Relaxed structures: C2/m Ni3Sn4(001) on C2/m CuAl(001)

1 cell of Ni3Sn4(001) on 1 of CuAl(001), with [010] along [010]; the film is strained by +0.5% and −1.7% in the plane and +0.6% along its normal. The learned potential PET-MAD placed the film on the substrate, for up to three pairs of terminations. DFT then relaxed up to 6 Å on each side of the interface, with the rest of the substrate held and the rest of the film rigid, and the same atoms of each slab alone.

The interface (15 Al, 15 Cu, 9 Ni and 12 Sn atoms), relaxed in r2SCAN+rVV10:
51
Lattice="4.0622 0 0 2.0311 5.966 0 0 0 43.2" pbc="T T F"
Cu 4.055 0.29 6.697
Al 2.024 1.685 6.691
Al 4.056 4.882 6.837
Cu 4.058 2.494 7.842
Cu 2.026 4.038 7.888
Al 4.062 0.186 9.184
Al 2.03 2.207 9.429
Al 4.058 4.18 9.675
Cu 2.03 0.324 10.89
Cu 4.061 1.933 10.923
Al 2.031 2.684 12.23
Cu 4.062 4.128 12.205
Al 2.031 5.571 12.179
Cu 2.031 0.349 13.482
Cu 4.062 1.987 13.55
Al 4.062 4.069 14.794
Al 4.062 0.113 15.01
Al 2.031 2.123 15.225
Cu 2.031 4.204 16.469
Cu 4.062 5.842 16.537
Cu 2.031 2.055 17.799
Al 4.062 3.502 17.759
Al 4.063 0.607 17.857
Cu 2.031 4.23 19.088
Cu 4.063 5.873 19.159
Al 2.03 1.985 20.36
Al 4.064 3.988 20.591
Al 4.064 0.009 20.857
Cu 4.062 2.108 22.058
Cu 2.034 3.76 22.055
Ni 2.029 5.826 23.373
Sn 2.03 1.377 23.517
Sn 4.061 4.253 23.896
Ni 4.06 1.929 24.978
Sn 2.028 5.548 25.958
Sn 2.029 2.351 26.543
Ni 4.059 4.005 26.622
Ni 2.026 4.384 28.303
Sn 2.026 0.123 28.424
Sn 4.057 2.878 29.047
Ni 4.058 0.583 29.999
Sn 2.026 4.257 30.951
Sn 2.027 1.048 31.571
Ni 4.057 2.751 31.694
Ni 2.025 3.111 33.336
Sn 4.056 4.777 33.503
Sn 4.056 1.577 34.023
Ni 2.024 5.192 35.042
Sn 2.022 2.914 36.113
Ni 4.053 1.347 36.474
Sn 4.055 5.723 36.583

The strained slab of C2/m Ni3Sn4(001) alone (9 Ni and 12 Sn atoms), relaxed in r2SCAN+rVV10:
21
Lattice="4.0622 0 0 2.0311 5.966 0 0 0 26.88" pbc="T T F"
Sn 2.026 1.432 6.856
Ni 2.026 5.802 6.966
Sn 4.067 4.223 7.332
Ni 4.058 1.928 8.401
Sn 2.033 5.553 9.409
Sn 2.029 2.347 9.925
Ni 4.062 4.008 10.074
Ni 2.031 4.376 11.742
Sn 2.031 0.115 11.862
Sn 4.062 2.87 12.485
Ni 4.063 0.575 13.438
Sn 2.031 4.249 14.39
Sn 2.032 1.04 15.01
Ni 4.062 2.743 15.133
Ni 2.031 3.103 16.775
Sn 4.061 4.769 16.942
Sn 4.061 1.569 17.461
Ni 2.029 5.184 18.481
Sn 2.027 2.906 19.551
Ni 4.058 1.339 19.913
Sn 4.06 5.715 20.022

The interface (15 Al, 15 Cu, 9 Ni and 12 Sn atoms), relaxed in r2SCAN+rVV10:
51
Lattice="4.0622 0 0 2.0311 5.966 0 0 0 43.2" pbc="T T F"
Al 4.059 0.045 6.622
Al 2.025 2.29 6.631
Al 4.056 4.137 6.987
Cu 2.03 0.354 8.186
Cu 4.059 1.963 8.223
Al 2.029 2.708 9.532
Al 2.029 5.584 9.497
Cu 4.058 4.15 9.563
Cu 2.029 0.366 10.822
Cu 4.06 1.979 10.846
Al 4.062 4.069 12.093
Al 4.062 0.113 12.309
Al 2.031 2.123 12.524
Cu 2.031 4.204 13.768
Cu 4.062 5.842 13.836
Al 4.062 0.62 15.139
Cu 2.031 2.064 15.114
Al 4.062 3.508 15.088
Cu 2.031 4.252 16.392
Cu 4.062 5.889 16.459
Al 2.029 1.998 17.682
Al 4.062 4.025 17.925
Al 4.063 0.068 18.125
Cu 4.061 2.141 19.372
Cu 2.03 3.771 19.394
Al 2.031 1.363 20.609
Cu 2.032 5.915 20.691
Al 4.061 4.459 20.848
Cu 2.029 3.599 21.878
Cu 4.062 2.075 21.98
Sn 2.024 5.726 23.433
Ni 4.059 3.996 23.471
Sn 2.03 2.328 24.072
Ni 2.02 0.034 25.065
Sn 4.052 3.681 26.03
Sn 4.051 0.45 26.625
Ni 2.021 2.128 26.717
Ni 4.051 2.486 28.386
Sn 2.021 4.191 28.506
Sn 2.02 0.98 29.13
Ni 4.052 4.651 30.082
Sn 4.051 2.358 31.034
Sn 2.021 5.116 31.654
Ni 2.02 0.853 31.777
Ni 4.051 1.213 33.419
Sn 2.019 2.879 33.586
Sn 4.05 5.644 34.105
Ni 4.049 3.294 35.125
Sn 4.047 1.015 36.196
Ni 4.047 5.414 36.557
Sn 2.018 3.824 36.666

The interface (15 Al, 15 Cu, 9 Ni and 12 Sn atoms), relaxed in r2SCAN+rVV10:
51
Lattice="4.0622 0 0 2.0311 5.966 0 0 0 44.8" pbc="T T F"
Cu 4.061 2.421 7.268
Cu 2.027 4.031 7.315
Al 4.059 0.181 8.394
Al 2.029 2.011 8.466
Al 4.056 4.26 8.803
Cu 2.03 0.346 10.134
Cu 4.06 1.959 10.131
Al 2.03 2.704 11.407
Cu 4.059 4.131 11.396
Al 2.031 5.558 11.354
Cu 2.031 0.349 12.661
Cu 4.062 1.987 12.729
Al 4.062 4.069 13.973
Al 4.062 0.113 14.188
Al 2.031 2.123 14.404
Cu 2.031 4.204 15.648
Cu 4.062 5.842 15.715
Al 4.062 0.62 17.019
Cu 2.031 2.064 16.993
Al 4.062 3.508 16.968
Cu 2.032 4.248 18.311
Cu 4.059 5.866 18.329
Al 2.032 1.996 19.5
Al 4.064 4.012 19.813
Al 4.06 0.038 20.039
Cu 4.064 2.126 21.272
Cu 2.034 3.698 21.263
Al 2.033 1.211 22.207
Cu 2.033 5.781 22.601
Al 4.066 4.239 22.714
Ni 2.033 0.108 24.305
Sn 4.063 1.886 24.386
Sn 2.034 4.535 25.02
Ni 2.03 2.212 25.967
Sn 4.055 5.866 26.941
Sn 4.061 2.638 27.557
Ni 2.025 4.314 27.657
Ni 4.054 4.685 29.316
Sn 4.055 0.425 29.437
Sn 2.023 3.18 30.06
Ni 2.024 0.884 31.013
Sn 4.054 4.558 31.964
Sn 4.055 1.349 32.584
Ni 2.023 3.053 32.707
Ni 4.054 3.413 34.349
Sn 2.022 5.078 34.517
Sn 2.022 1.878 35.036
Ni 4.052 5.494 36.055
Sn 4.05 3.215 37.126
Ni 2.019 1.648 37.487
Sn 4.052 0.058 37.596
